Relaxed structures from a DFT study of a Si dangling bond (backed by three Si) near the interface of HfO2 on Si(001)

They can include metastable forms and reference structures, such as a clean host or a free molecule. Learned potentials proposed many of the starting structures, and made any amorphous part.

A periodic cell (H3Hf39O90Si104, charge -1), relaxed in r2SCAN:
236
Lattice="10.8885 0 0 0 10.8885 0 -0.3885 -0.5417 31.6355" pbc="T T T"
O 1.268 9.287 0.167
O 1.156 4.105 0.271
Si 7.368 3.025 0.36
Si 7.593 8.333 0.373
Si 0.133 10.453 0.403
Si 5.328 10.678 0.447
Si 2.39 3.053 0.53
Si 5.831 4.882 0.668
Si 10.816 5.128 0.66
Si 2.34 8.164 0.687
Si 1.215 1.282 1.664
Si 9.281 9.45 1.673
Si 6.516 1.354 1.79
Si 9.155 3.907 1.759
Si 3.959 4.084 1.911
Si 6.654 6.724 1.866
Si 3.883 9.45 1.867
Si 1.094 6.69 1.973
Si 7.958 -0.036 3.072
Si 10.647 2.583 3.064
Si 2.519 -0.022 3.164
Si 8.03 5.388 3.221
Si 5.252 8.072 3.2
Si 10.587 8.119 3.182
Si 5.186 2.616 3.253
Si 2.557 5.399 3.263
Si 9.322 1.271 4.5
Si 1.131 3.972 4.484
Si 6.598 4.023 4.536
Si 1.12 9.487 4.501
Si 6.629 9.482 4.492
Si 3.842 1.286 4.607
Si 9.336 6.744 4.605
Si 3.882 6.767 4.607
Si 5.26 -0.075 5.894
Si 10.665 -0.064 5.896
Si 2.475 2.661 5.919
Si 7.977 2.656 5.875
Si 5.247 5.377 5.926
Si 10.724 5.366 5.896
Si 2.49 8.137 5.9
Si 7.954 8.126 5.903
Si 9.339 4.02 7.242
Si 1.129 1.301 7.27
Si 6.615 1.298 7.262
Si 3.865 4.02 7.28
Si 1.172 6.739 7.28
Si 6.604 6.764 7.266
Si 3.882 9.472 7.254
Si 9.318 9.466 7.28
Si 7.965 -0.057 8.65
Si 2.525 -0.048 8.6
Si 5.248 2.658 8.63
Si 10.684 2.676 8.629
Si 7.989 5.401 8.591
Si 5.23 8.108 8.623
Si 10.685 8.102 8.636
Si 2.533 5.391 8.663
Si 3.864 1.297 9.99
Si 9.338 1.324 9.995
Si 1.156 4.02 10.017
Si 6.632 4.057 9.953
Si 9.331 6.731 10.003
Si 3.911 6.751 10.02
Si 1.188 9.476 9.968
Si 6.578 9.465 10.002
Si 10.739 -0.029 11.323
Si 7.996 2.729 11.327
Si 2.543 8.131 11.35
Si 7.928 8.069 11.345
Si 5.209 -0.056 11.365
Si 2.525 2.656 11.379
Si 5.287 5.377 11.362
Si 10.703 5.391 11.389
Si 6.566 1.408 12.616
Si 9.337 9.475 12.576
Si 3.92 4.014 12.713
Si 1.223 6.754 12.713
Si 1.178 1.304 12.781
Si 9.346 4.041 12.779
Si 6.608 6.711 12.794
Si 3.866 9.467 12.777
Si 7.977 0.03 13.803
Si 10.677 8.135 13.953
Si 5.261 2.682 14.123
Si 2.633 5.401 14.083
Si 5.209 8.072 14.133
Si 2.531 -0.046 14.185
Si -0.139 2.712 14.157
Si 7.985 5.358 14.197
Si 6.675 9.58 15.151
Si 9.234 1.306 15.298
Si 9.458 6.755 15.411
Si 1.109 9.407 15.429
Si 1.301 4.081 15.507
Si 3.955 1.291 15.556
Si 6.584 4.014 15.601
Si 3.913 6.71 15.63
Si 8.112 8.338 16.439
Si 10.324 10.595 16.567
Si 5.55 -0.021 16.748
Si 0.331 5.854 16.717
Si 1.978 7.606 16.657
Si 7.679 2.288 16.78
Si 2.906 2.953 16.879
Si 5.136 5.199 17.107
O 9.176 9.481 17.204
O 6.633 1.103 17.321
O 6.978 7.647 17.335
O 4.023 4.01 17.559
O 10.59 0.419 18.029
H 8.379 2.835 17.968
O 5.006 9.892 17.966
H 2.174 8.03 18.062
O -0.017 5.41 18.23
O 2.329 2.308 18.261
O 5.721 5.757 18.533
Hf 5.98 8.007 19.044
Hf 9.231 10.241 19.326
O 7.724 8.988 19.407
Hf 1.004 1.409 19.475
O 3.92 7.91 19.591
O 1.688 10.308 19.554
Hf 3.695 10.024 19.723
O 10.581 2.85 19.789
O 8.094 0.917 19.892
O 4.35 1.085 19.929
O 8.59 6.156 19.857
Hf 10.128 4.87 19.989
O 5.995 3.031 20.052
Hf 3.96 3.191 20.237
O 10.122 8.759 20.324
O 2.502 4.583 20.492
Hf 6.849 4.967 20.469
O 5.51 9.749 20.633
O 8.523 3.789 20.684
O 6.528 7.133 20.747
O 10.497 0.39 20.794
Hf 6.261 0.917 20.794
O 2.104 1.996 21.069
O 4.836 5.079 21.074
Hf 3.364 6.646 21.163
Hf 8.388 7.869 21.188
Hf 9.228 2.02 21.405
Hf 0.879 9.604 21.496
O 0.368 5.305 21.555
O 1.547 7.671 21.586
O 2.973 10.092 21.648
O 7.664 9.913 21.884
O 7.332 1.952 22.209
O 4.063 2.905 22.257
Hf 1.685 3.842 22.301
O 9.167 6.384 22.429
O 4.448 7.7 22.351
O 6.928 4.964 22.514
O -0.203 2.854 22.566
O 5.257 0.49 22.655
Hf 3.211 0.886 22.774
Hf 5.723 9.154 22.788
O 3.057 5.463 22.95
O 10.232 8.773 22.877
Hf 0.193 6.798 23.017
O 1.115 -0.191 23.261
Hf 5.038 4.562 23.25
O 7.441 7.99 23.251
O 9.258 0.798 23.411
O 2.062 2.302 23.694
Hf 8.653 9.786 23.734
Hf 7.875 6.035 24.04
Hf 0.235 1.52 24.112
Hf 6.822 1.516 24.136
O 0.892 5.075 24.076
O 5.983 3.264 24.413
O 1.674 7.77 24.351
O 6.727 10.387 24.418
O 3.338 -0.199 24.523
O 5.77 6.028 24.527
O 5.005 8.649 24.78
O 9.971 6.692 24.852
Hf 2.648 6.034 24.98
O 3.706 4.292 25.123
O 8.586 4.453 25.241
Hf 1.693 9.612 25.295
O 0.289 2.903 25.558
O 5.189 1.359 25.655
O 8.893 9.655 25.722
O 0.76 0.441 25.805
O 8.034 1.553 25.79
Hf 10.563 4.85 25.797
O 7.695 7.088 25.848
Hf 4.791 10.314 25.972
Hf 5.718 7.297 26.11
Hf 4.441 3.035 26.441
O 3.7 6.904 26.486
O 1.456 5.722 26.577
Hf 9.452 7.813 26.591
O 0.386 8.752 26.732
O 3.063 9.553 26.818
Hf 7.862 3.321 26.898
O 6.008 4.211 26.917
O 6.258 9.218 27.073
Hf 8.058 -0.116 27.359
Hf 0.53 1.868 27.383
O 2.561 2.723 27.353
O 9.84 3.436 27.383
O 9.939 6.041 27.53
O 9.866 0.542 27.876
O 4.562 0.331 28.017
O 7.177 1.72 28.071
O 6.156 6.753 28.112
Hf 2.44 6.749 28.163
O 8.958 8.942 28.227
O 1.475 0.274 28.573
O 3.749 5.3 28.622
Hf -0.018 9.757 28.709
O 4.795 2.964 28.771
O 7.884 4.369 28.761
Hf 5.916 4.913 28.919
Hf 3.17 10.019 28.885
Hf 10.178 4.684 29.045
O 1.658 8.523 29.031
O 0.6 3.03 29.101
O 6.968 -0.453 29.221
Hf 2.58 3.657 29.165
O 1.288 5.424 29.203
O 4.313 8.375 29.17
Hf 6.31 8.49 29.199
Hf 5.77 1.228 29.388
O 7.444 7.33 30.472
O 10.225 10.263 30.52
O 4.397 -0.096 30.643
O 2.791 2.437 30.741
O 5.279 4.937 30.796
O 9.809 5.166 30.919
H 2.612 6.956 31.164
O 6.033 8.968 31.564

A periodic cell (H3Hf39O90Si104, charge +1), relaxed in r2SCAN:
236
Lattice="10.8885 0 0 0 10.8885 0 -0.3885 -0.5417 31.6355" pbc="T T T"
O 6.588 9.652 0.024
O 1.416 9.4 0.138
O 1.208 4.16 0.299
Si 7.702 8.431 0.39
Si 0.209 10.489 0.386
Si 2.418 3.072 0.542
Si 5.462 10.778 0.486
Si 0.029 5.242 0.633
Si 2.475 8.265 0.663
Si 5.846 5.03 0.756
Si 7.476 3.305 1.2
Si 1.272 1.325 1.686
Si 9.406 9.481 1.712
Si 6.663 1.31 1.946
Si 4.003 4.12 1.914
Si 1.215 6.789 1.948
Si 6.74 6.852 1.897
Si 3.999 9.543 1.882
Si 9.434 4.095 2.057
Si 2.61 0.04 3.178
Si 8.14 -0.03 3.182
Si 10.826 2.61 3.208
Si 5.336 8.166 3.245
Si 10.711 8.174 3.212
Si 5.305 2.748 3.298
Si 2.64 5.472 3.269
Si 8.076 5.547 3.342
Si 1.224 9.55 4.539
Si 3.956 1.328 4.621
Si 9.435 1.329 4.595
Si 1.276 4.045 4.561
Si 6.687 4.123 4.631
Si 3.967 6.832 4.63
Si 6.733 9.528 4.561
Si 9.467 6.847 4.682
Si 5.359 -0.021 5.935
Si 8.06 2.712 5.933
Si -0.07 5.414 5.949
Si 2.575 8.188 5.935
Si 10.773 -0.02 5.959
Si 2.617 2.721 5.964
Si 5.312 5.458 5.99
Si 8.052 8.187 5.977
Si 1.241 1.353 7.302
Si 6.693 1.354 7.311
Si 3.96 4.08 7.344
Si 9.424 4.074 7.289
Si 1.256 6.796 7.324
Si 6.689 6.822 7.319
Si 3.964 9.523 7.285
Si 9.411 9.528 7.343
Si 2.607 -0.008 8.637
Si 8.062 5.443 8.634
Si 8.037 -0.007 8.694
Si 5.327 2.704 8.682
Si 10.77 2.718 8.656
Si 2.6 5.437 8.706
Si 10.76 8.143 8.682
Si 5.304 8.161 8.662
Si 3.931 1.339 10.026
Si 9.412 1.37 10.024
Si 6.706 4.099 9.995
Si 9.396 6.772 10.04
Si 1.258 9.519 10.002
Si 6.643 9.512 10.04
Si 1.221 4.062 10.052
Si 3.979 6.797 10.05
Si -0.092 0.005 11.348
Si 5.261 -0.022 11.397
Si 2.578 2.689 11.408
Si 8.059 2.761 11.358
Si -0.134 5.42 11.42
Si 5.342 5.411 11.389
Si 7.979 8.1 11.374
Si 2.599 8.163 11.378
Si 6.613 1.442 12.636
Si 9.386 9.509 12.592
Si 3.969 4.047 12.736
Si 1.272 6.783 12.735
Si 1.224 1.336 12.804
Si 9.395 4.07 12.808
Si 6.654 6.739 12.819
Si 3.911 9.497 12.801
Si 8.01 0.052 13.813
Si 10.712 8.157 13.962
Si 5.296 2.704 14.142
Si 2.67 5.421 14.104
Si 5.24 8.088 14.15
Si 2.565 -0.023 14.201
Si -0.103 2.731 14.179
Si 8.017 5.373 14.216
Si 6.698 9.601 15.152
Si 9.254 1.328 15.306
Si 9.486 6.773 15.411
Si 1.139 9.427 15.435
Si 1.33 4.099 15.522
Si 3.98 1.312 15.571
Si 6.614 4.026 15.619
Si 3.939 6.732 15.649
Si 8.117 8.338 16.43
Si 10.332 10.6 16.55
Si 0.351 5.873 16.717
Si 1.996 7.625 16.663
Si 5.562 -0.016 16.751
Si 7.694 2.29 16.798
Si 2.919 2.964 16.898
Si 5.151 5.202 17.106
O 9.185 9.482 17.193
O 6.648 1.102 17.334
O 6.978 7.645 17.32
O 4.037 4.019 17.584
O 10.575 0.433 18.011
H 8.394 2.831 17.989
O 4.998 9.885 17.955
H 2.161 8.059 18.067
O -0.016 5.42 18.223
O 2.356 2.325 18.298
O 5.738 5.757 18.534
Hf 5.959 7.993 19.021
Hf 9.211 10.224 19.287
Hf 0.973 1.389 19.445
O 7.696 8.98 19.397
O 1.644 10.281 19.52
O 3.886 7.869 19.559
Hf 3.647 9.978 19.68
O 10.553 2.831 19.77
O 8.551 6.148 19.827
O 8.06 0.884 19.865
O 4.298 1.042 19.923
Hf 10.086 4.851 19.945
O 5.944 3.002 20.002
Hf 3.913 3.153 20.168
O 10.094 8.73 20.276
Hf 6.798 4.949 20.419
O 2.447 4.537 20.465
O 8.472 3.767 20.626
O 5.455 9.707 20.604
Hf 6.219 0.877 20.747
O 6.493 7.131 20.746
O 10.461 0.368 20.769
O 4.782 5.045 21.027
O 2.057 1.949 21.059
Hf 3.297 6.591 21.105
Hf 8.368 7.837 21.152
Hf 9.175 2.004 21.353
Hf 0.826 9.559 21.448
O 0.314 5.26 21.525
O 1.482 7.626 21.56
O 2.916 10.057 21.615
O 7.58 9.89 21.879
O 7.274 1.937 22.15
O 4.025 2.86 22.215
Hf 1.628 3.787 22.259
O 4.376 7.644 22.302
O 9.098 6.325 22.398
O -0.258 2.807 22.541
O 6.863 4.931 22.471
O 5.221 0.455 22.625
Hf 3.181 0.862 22.708
Hf 5.664 9.076 22.714
O 10.128 8.712 22.819
O 3.001 5.409 22.911
Hf 0.119 6.743 22.977
Hf 4.987 4.504 23.195
O 7.382 7.952 23.243
O 1.014 -0.297 23.258
O 9.17 0.761 23.387
O 2.005 2.229 23.66
Hf 8.582 9.74 23.695
O 0.822 5.018 24.037
Hf 7.786 5.996 23.994
Hf 0.171 1.456 24.06
Hf 6.751 1.478 24.053
O 1.594 7.694 24.327
O 5.991 3.245 24.384
O 6.615 10.343 24.438
O 3.26 -0.277 24.458
O 5.674 5.974 24.492
O 4.927 8.547 24.721
O 9.886 6.638 24.821
Hf 2.581 5.954 24.918
O 3.623 4.198 25.061
O 8.501 4.401 25.178
Hf 1.603 9.557 25.199
O 5.078 1.333 25.543
O 0.195 2.834 25.515
O 7.952 1.496 25.745
Hf 10.461 4.775 25.736
O 8.81 9.59 25.687
O 0.687 0.38 25.777
Hf 4.778 10.254 25.815
O 7.595 6.997 25.851
Hf 5.618 7.226 26.086
Hf 4.319 2.963 26.392
O 1.362 5.592 26.513
O 3.613 6.761 26.493
Hf 9.358 7.745 26.546
O 0.294 8.696 26.702
O 3.033 9.397 26.703
Hf 7.732 3.281 26.801
O 5.87 4.187 26.875
O 6.179 9.179 27.026
Hf 7.958 -0.126 27.265
Hf 0.423 1.803 27.331
O 2.438 2.673 27.322
O 9.711 3.353 27.33
O 9.856 5.964 27.494
O 4.409 0.311 27.875
O 9.772 0.462 27.852
O 7.043 1.715 27.989
Hf 2.23 6.584 28.08
O 6.023 6.737 28.136
O 8.839 8.865 28.204
O 1.387 0.175 28.518
Hf 3.039 9.848 28.644
O 4.655 2.942 28.725
O 7.773 4.321 28.717
O 3.604 5.28 28.747
Hf -0.138 9.69 28.662
Hf 5.791 4.871 28.852
O 1.6 8.387 28.941
Hf 10.003 4.584 28.998
O 6.913 -0.424 29.135
O 0.456 2.929 29.084
Hf 2.433 3.581 29.144
Hf 5.542 1.137 29.205
O 1.118 5.311 29.171
Hf 6.388 8.497 29.154
O 4.433 8.63 29.379
O 7.507 7.4 30.5
O 10.206 10.209 30.515
O 2.741 2.411 30.729
O 4.616 0.191 30.804
O 5.465 4.745 30.806
O 9.746 5.084 30.922
H 2.73 7.036 31.146

A periodic cell (H3Hf39O90Si104, charge +1), relaxed in r2SCAN:
236
Lattice="10.8885 0 0 0 10.8885 0 -0.3885 -0.5417 31.6355" pbc="T T T"
O 1.28 9.398 0.107
O 1.128 4.181 0.21
Si 0.103 10.523 0.346
Si 5.267 10.698 0.345
Si 7.572 8.411 0.356
Si 2.309 3.082 0.511
Si 10.868 5.29 0.594
Si 2.345 8.283 0.661
Si 7.315 3.477 0.768
Si 5.688 5.015 0.924
Si 6.447 1.429 1.638
Si 9.264 9.529 1.633
Si 1.142 1.353 1.652
Si 3.803 4.113 1.949
Si 9.27 4.184 1.862
Si 1.097 6.824 1.947
Si 6.614 6.906 1.877
Si 3.854 9.573 1.863
Si 7.94 0.082 2.991
Si 10.637 2.68 3.085
Si 2.478 0.084 3.154
Si 5.166 2.695 3.21
Si 5.199 8.209 3.219
Si 10.559 8.215 3.164
Si 2.5 5.519 3.28
Si 7.98 5.561 3.264
Si 9.274 1.37 4.478
Si 1.107 4.072 4.506
Si 6.57 4.112 4.516
Si 1.094 9.576 4.488
Si 6.611 9.613 4.47
Si 3.827 1.366 4.594
Si 3.855 6.864 4.613
Si 9.32 6.882 4.634
Si 5.235 0.014 5.895
Si 10.631 0.028 5.873
Si 7.939 2.744 5.867
Si 2.471 2.754 5.913
Si 5.221 5.462 5.917
Si 10.688 5.46 5.908
Si 2.455 8.226 5.901
Si 7.93 8.258 5.907
Si 1.11 1.381 7.248
Si 9.308 4.098 7.24
Si 6.586 6.855 7.248
Si 6.588 1.385 7.263
Si 3.849 4.108 7.283
Si 1.147 6.824 7.286
Si 3.86 9.549 7.25
Si 9.301 9.571 7.288
Si 2.499 0.029 8.591
Si 5.224 2.738 8.633
Si 10.664 2.749 8.617
Si 7.963 5.484 8.584
Si 5.207 8.18 8.617
Si 10.659 8.185 8.637
Si 7.941 0.03 8.654
Si 2.508 5.47 8.663
Si 3.842 1.366 9.986
Si 9.323 1.397 9.995
Si 1.137 4.086 10.011
Si 6.615 4.13 9.952
Si 3.894 6.819 10.019
Si 9.311 6.801 10.001
Si 1.172 9.546 9.967
Si 6.559 9.533 9.996
Si 10.719 0.034 11.322
Si 7.98 2.796 11.325
Si 7.904 8.131 11.343
Si 2.524 8.193 11.349
Si 5.186 0.004 11.359
Si 2.502 2.719 11.377
Si 5.266 5.438 11.363
Si 10.683 5.451 11.384
Si 6.552 1.461 12.608
Si 9.322 9.527 12.573
Si 3.904 4.066 12.713
Si 1.211 6.801 12.711
Si 1.161 1.36 12.782
Si 9.334 4.096 12.78
Si 6.592 6.764 12.794
Si 3.851 9.52 12.775
Si 7.961 0.08 13.799
Si 10.659 8.174 13.946
Si 5.242 2.723 14.12
Si 2.62 5.445 14.091
Si 5.189 8.116 14.133
Si 2.513 0.002 14.18
Si -0.155 2.761 14.163
Si 7.969 5.403 14.195
Si 6.665 9.617 15.141
Si 9.219 1.345 15.301
Si 9.454 6.784 15.41
Si 1.097 9.44 15.415
Si 1.296 4.114 15.519
Si 3.945 1.321 15.558
Si 6.575 4.043 15.594
Si 3.906 6.748 15.64
Si 8.098 8.363 16.422
Si 10.312 -0.267 16.552
Si 5.539 -0.002 16.747
Si 0.327 5.885 16.727
Si 1.967 7.647 16.657
Si 7.659 2.312 16.786
Si 2.906 2.978 16.895
Si 5.139 5.219 17.105
O 9.163 9.505 17.195
O 6.614 1.127 17.33
O 6.965 7.67 17.321
O 4.027 4.033 17.576
O 10.596 0.424 18.023
H 8.354 2.862 17.978
O 5.001 9.896 17.96
H 2.153 8.092 18.058
O -0.008 5.422 18.241
O 2.368 2.326 18.299
O 5.75 5.753 18.535
Hf 5.992 7.985 19.047
Hf 9.248 10.206 19.311
O 7.747 8.948 19.419
Hf 1.012 1.38 19.46
O 1.685 10.278 19.537
O 3.923 7.865 19.582
Hf 3.689 9.971 19.693
O 10.594 2.821 19.792
O 8.1 0.868 19.891
O 4.336 1.038 19.946
O 8.596 6.123 19.857
O 5.992 2.987 20.022
Hf 10.141 4.838 19.982
Hf 3.958 3.145 20.192
O 10.139 8.72 20.315
Hf 6.849 4.931 20.441
O 2.509 4.54 20.498
O 5.513 9.703 20.613
O 8.524 3.751 20.657
O 10.505 0.358 20.79
Hf 6.257 0.883 20.767
O 6.539 7.106 20.762
O 2.109 1.954 21.071
O 4.844 5.032 21.06
Hf 3.358 6.585 21.14
Hf 8.413 7.812 21.175
Hf 9.227 1.989 21.383
Hf 0.879 9.557 21.473
O 0.382 5.246 21.563
O 1.546 7.621 21.591
O 2.966 10.042 21.626
O 7.653 9.852 21.904
O 7.324 1.92 22.191
O 4.09 2.845 22.238
Hf 1.701 3.784 22.296
O 4.442 7.641 22.328
O 9.185 6.318 22.426
O 6.936 4.894 22.499
O 5.277 0.437 22.641
O -0.198 2.801 22.564
Hf 3.232 0.837 22.727
Hf 5.733 9.064 22.741
O 10.223 8.71 22.879
O 3.082 5.407 22.952
Hf 0.21 6.738 23.012
Hf 5.048 4.489 23.221
O 1.095 -0.273 23.263
O 7.451 7.917 23.264
O 9.233 0.741 23.422
O 2.079 2.222 23.682
Hf 8.649 9.716 23.723
Hf 7.886 5.959 24.017
Hf 6.799 1.44 24.092
Hf 0.238 1.458 24.082
O 0.927 5.022 24.086
O 1.696 7.687 24.368
O 6.669 10.304 24.445
O 3.345 -0.325 24.459
O 6.016 3.208 24.467
O 5.786 5.928 24.523
O 5.002 8.482 24.762
O 9.993 6.629 24.855
Hf 2.673 5.969 25
O 3.713 4.203 25.084
O 8.616 4.38 25.232
Hf 1.676 9.551 25.239
O 0.3 2.845 25.532
O 5.141 1.265 25.565
O 8.835 9.571 25.723
O 0.787 0.397 25.79
O 8.01 1.461 25.785
Hf -0.282 4.799 25.788
Hf 4.819 10.188 25.849
O 7.711 6.97 25.864
Hf 5.743 7.17 26.114
Hf 4.46 2.948 26.361
O 1.505 5.637 26.612
O 3.778 6.686 26.591
Hf 9.455 7.738 26.578
O 0.342 8.749 26.698
O 3.074 9.41 26.75
Hf 7.898 3.229 26.832
O 6.019 4.137 26.973
O 6.22 9.084 27.076
Hf 8.05 -0.191 27.334
Hf 0.543 1.809 27.338
O 2.588 2.678 27.322
O 9.854 3.353 27.364
O 9.964 5.969 27.529
O 9.857 0.476 27.836
O 4.523 0.25 27.886
O 7.13 1.653 28.056
O 6.193 6.597 28.158
O 8.943 8.872 28.227
Hf 2.564 6.657 28.274
O 1.477 0.187 28.534
Hf -0.054 9.697 28.673
O 4.763 2.896 28.769
O 7.944 4.248 28.768
Hf 3.11 9.885 28.755
Hf 6.001 4.733 28.925
Hf 10.209 4.613 29.016
O 1.633 8.419 28.978
O 0.616 2.943 29.085
O 3.862 5.273 29.063
O 4.266 8.236 29.131
Hf 5.632 1.075 29.231
Hf 2.591 3.571 29.163
O 1.336 5.325 29.199
Hf 6.274 8.385 29.151
O 6.91 10.351 29.19
O 4.318 -0.154 30.525
O 7.372 7.269 30.5
O 10.174 10.305 30.469
O 2.781 2.408 30.774
O 9.809 5.246 30.855
O 6.091 3.893 31.056
H 2.626 7.049 31.16
O 5.995 9.002 31.518

A periodic cell (H3Hf39O90Si104, net moment 1 μB), relaxed in r2SCAN:
236
Lattice="10.8885 0 0 0 10.8885 0 -0.3885 -0.5417 31.6355" pbc="T T T"
O 1.331 9.336 0.153
O 1.186 4.13 0.27
Si 7.638 8.366 0.366
Si 0.163 10.468 0.392
Si 5.349 10.685 0.416
Si 2.405 3.06 0.527
Si 7.44 3.173 0.71
Si 5.824 4.976 0.695
Si 10.866 5.174 0.65
Si 2.391 8.201 0.673
Si 1.239 1.3 1.667
Si 9.328 9.461 1.679
Si 6.555 1.313 1.804
Si 9.288 3.997 1.909
Si 3.979 4.098 1.904
Si 6.701 6.783 1.883
Si 3.926 9.478 1.87
Si 1.143 6.73 1.961
Si 8.023 -0.033 3.093
Si 10.729 2.591 3.13
Si 2.555 0.002 3.163
Si 5.24 2.658 3.246
Si 5.288 8.11 3.216
Si 10.634 8.141 3.188
Si 2.595 5.429 3.26
Si 8.055 5.461 3.281
Si 9.36 1.291 4.528
Si 1.195 4.004 4.515
Si 1.161 9.512 4.509
Si 6.67 9.505 4.513
Si 3.891 1.306 4.6
Si 6.637 4.053 4.559
Si 3.919 6.791 4.613
Si 9.39 6.794 4.641
Si 5.299 -0.049 5.903
Si 10.704 -0.049 5.913
Si 2.537 2.684 5.932
Si 8.011 2.677 5.894
Si 5.276 5.402 5.941
Si 10.764 5.388 5.916
Si 2.524 8.157 5.909
Si 7.993 8.158 5.932
Si 1.172 1.321 7.273
Si 6.646 1.32 7.278
Si 3.906 4.043 7.301
Si 9.373 4.041 7.255
Si 1.208 6.763 7.296
Si 6.639 6.785 7.277
Si 3.915 9.493 7.26
Si 9.356 9.494 7.306
Si 2.555 -0.032 8.608
Si 5.28 2.676 8.648
Si 10.719 2.692 8.634
Si 8.018 5.418 8.602
Si 5.259 8.127 8.631
Si 7.994 -0.035 8.666
Si 2.561 5.409 8.676
Si 10.715 8.119 8.652
Si 3.889 1.313 9.999
Si 9.368 1.343 10.004
Si 1.182 4.036 10.026
Si 6.662 4.074 9.966
Si 9.356 6.746 10.014
Si 3.938 6.769 10.028
Si 1.216 9.493 9.978
Si 6.603 9.482 10.011
Si -0.127 -0.016 11.329
Si 8.021 2.742 11.336
Si 5.228 -0.045 11.372
Si 2.545 2.668 11.386
Si 5.308 5.389 11.369
Si 10.723 5.401 11.397
Si 2.565 8.143 11.358
Si 7.947 8.08 11.352
Si 6.583 1.42 12.619
Si 9.355 9.487 12.579
Si 3.938 4.026 12.719
Si 1.242 6.763 12.718
Si 1.196 1.316 12.787
Si 9.366 4.051 12.788
Si 6.625 6.721 12.801
Si 3.883 9.477 12.784
Si 7.988 0.037 13.803
Si 10.689 8.142 13.953
Si 5.272 2.688 14.128
Si 2.647 5.407 14.089
Si 5.22 8.076 14.137
Si 2.543 -0.038 14.189
Si -0.125 2.718 14.163
Si 7.997 5.362 14.201
Si 6.682 9.587 15.148
Si 9.24 1.312 15.297
Si 9.468 6.76 15.408
Si 1.119 9.413 15.428
Si 1.311 4.086 15.512
Si 3.963 1.298 15.562
Si 6.595 4.016 15.605
Si 3.922 6.717 15.635
Si 8.111 8.336 16.432
Si 10.324 10.595 16.558
Si 5.553 -0.021 16.747
Si 0.336 5.86 16.715
Si 1.983 7.612 16.657
Si 7.683 2.286 16.784
Si 2.909 2.956 16.889
Si 5.141 5.198 17.104
O 9.176 9.479 17.198
O 6.638 1.1 17.325
O 6.975 7.644 17.326
O 4.028 4.011 17.57
O 10.581 0.424 18.019
H 8.384 2.83 17.974
O 5.001 9.886 17.96
H 2.165 8.043 18.061
O -0.021 5.412 18.225
O 2.341 2.318 18.282
O 5.728 5.753 18.531
Hf 5.968 7.998 19.03
Hf 9.218 10.232 19.308
O 7.707 8.983 19.401
Hf 0.986 1.398 19.46
O 1.665 10.294 19.539
O 3.902 7.891 19.575
Hf 3.67 10.002 19.703
O 10.564 2.839 19.782
O 8.569 6.15 19.844
O 8.074 0.901 19.881
O 4.321 1.065 19.925
O 5.966 3.015 20.031
Hf 10.106 4.86 19.969
Hf 3.931 3.172 20.201
O 10.105 8.746 20.304
Hf 6.822 4.957 20.444
O 2.471 4.561 20.479
O 5.482 9.731 20.621
O 8.496 3.777 20.658
O 6.509 7.129 20.743
O 10.476 0.379 20.782
Hf 6.237 0.903 20.772
O 4.806 5.063 21.05
O 2.076 1.971 21.066
Hf 3.33 6.622 21.135
Hf 8.374 7.853 21.172
Hf 9.201 2.011 21.382
O 0.339 5.282 21.543
Hf 0.851 9.584 21.477
O 1.514 7.65 21.575
O 2.944 10.073 21.633
O 7.624 9.899 21.881
O 7.302 1.944 22.186
O 4.035 2.887 22.235
Hf 1.656 3.815 22.282
O 4.414 7.673 22.328
O 9.133 6.355 22.415
O 6.893 4.945 22.494
O 5.235 0.477 22.643
O -0.231 2.83 22.557
Hf 3.19 0.873 22.744
Hf 5.694 9.12 22.751
O 3.026 5.442 22.93
O 10.182 8.744 22.853
Hf 0.155 6.772 22.999
Hf 5.007 4.536 23.219
O 7.41 7.968 23.244
O 1.07 -0.235 23.26
O 9.215 0.779 23.404
O 2.034 2.268 23.682
Hf 8.617 9.763 23.718
Hf 7.833 6.013 24.018
Hf 0.204 1.488 24.091
Hf 6.783 1.494 24.1
O 0.858 5.049 24.061
O 1.633 7.741 24.342
O 5.963 3.247 24.401
O 6.674 10.362 24.423
O 3.3 -0.24 24.495
O 5.726 5.998 24.512
O 9.931 6.663 24.84
O 4.966 8.602 24.752
Hf 2.611 6.003 24.949
O 3.66 4.254 25.089
O 8.542 4.424 25.22
Hf 1.657 9.587 25.267
O 0.247 2.869 25.544
O 5.136 1.338 25.607
O 8.858 9.626 25.709
O 0.724 0.409 25.796
O 7.987 1.52 25.777
Hf 10.514 4.813 25.771
O 7.651 7.054 25.838
Hf 4.778 10.28 25.902
Hf 5.674 7.264 26.093
Hf 4.389 3.007 26.4
O 1.409 5.673 26.55
O 3.659 6.848 26.482
Hf 9.407 7.781 26.572
O 0.347 8.717 26.729
O 3.05 9.501 26.79
Hf 7.806 3.289 26.865
O 5.949 4.189 26.897
O 6.228 9.205 27.052
Hf 8.009 -0.13 27.323
O 2.516 2.699 27.339
Hf 0.484 1.834 27.364
O 9.781 3.394 27.365
O 9.891 6.002 27.516
O 9.822 0.506 27.866
O 4.497 0.328 27.954
O 7.105 1.705 28.044
Hf 2.346 6.682 28.12
O 6.123 6.733 28.104
O 8.899 8.908 28.217
O 1.437 0.229 28.552
O 3.684 5.289 28.655
Hf -0.066 9.728 28.686
O 4.741 2.957 28.774
O 7.829 4.326 28.759
Hf 3.124 9.939 28.82
Hf 5.862 4.894 28.884
Hf 10.104 4.638 29.026
O 1.639 8.472 29.003
O 0.541 2.986 29.093
O 6.93 -0.447 29.199
Hf 2.518 3.627 29.15
O 1.213 5.379 29.186
O 4.366 8.424 29.224
Hf 6.353 8.477 29.175
Hf 5.636 1.171 29.295
O 7.49 7.348 30.475
O 10.212 10.24 30.514
O 4.405 -0.06 30.641
O 2.781 2.422 30.731
O 5.326 4.917 30.793
O 9.778 5.127 30.92
H 2.655 6.984 31.153
O 6.077 8.994 31.564
